Relaxed structures: VRu2Ga

In VRu2Ga, a fraction x of the Ga atoms was replaced by Si. Every composition used one cell of 16 atoms with 4 of these sites, and the atoms and the lattice relaxed.

V4Ru8Ga3Si (Pmmm), relaxed in PBEsol (GPAW):
{"group": "Pmmm", "cell": {"a": 5.928, "b": 5.941, "c": 5.953}, "sites": [["Ga", "1b", 0.5, 0, 0], ["Ga", "1c", 0, 0, 0.5], ["Ga", "1g", 0, 0.5, 0.5], ["Ru", "8A", 0.2535, 0.2497, 0.2506], ["Si", "1d", 0.5, 0, 0.5], ["V", "1a", 0, 0, 0], ["V", "1e", 0, 0.5, 0], ["V", "1f", 0.5, 0.5, 0], ["V", "1h", 0.5, 0.5, 0.5]]}

V2Ru4GaSi (P42/mmc), spin-polarized, relaxed in PBEsol (GPAW):
{"group": "P4_2/mmc", "cell": {"a": 5.932, "c": 5.893}, "sites": [["Ga", "2b", 0.5, 0.5, 0], ["Ru", "8n", 0.2478, 0.2478, 0.25], ["Si", "2d", 0, 0.5, 0.5], ["V", "2a", 0, 0, 0], ["V", "2c", 0, 0.5, 0]]}

V4Ru8GaSi3 (Pmmm), spin-polarized, relaxed in PBEsol (GPAW):
{"group": "Pmmm", "cell": {"a": 5.883, "b": 5.904, "c": 5.912}, "sites": [["Ga", "1f", 0.5, 0.5, 0], ["Ru", "8A", 0.2462, 0.2518, 0.2479], ["Si", "1b", 0.5, 0, 0], ["Si", "1e", 0, 0.5, 0], ["Si", "1g", 0, 0.5, 0.5], ["V", "1a", 0, 0, 0], ["V", "1c", 0, 0, 0.5], ["V", "1d", 0.5, 0, 0.5], ["V", "1h", 0.5, 0.5, 0.5]]}

VRu2Si (P42/mmc), spin-polarized, relaxed in PBEsol (GPAW):
{"group": "P4_2/mmc", "cell": {"a": 5.902, "c": 5.839}, "sites": [["Ru", "8n", 0.2564, 0.2564, 0.25], ["Si", "2b", 0.5, 0.5, 0], ["Si", "2d", 0, 0.5, 0.5], ["V", "2a", 0, 0, 0], ["V", "2c", 0, 0.5, 0]]}
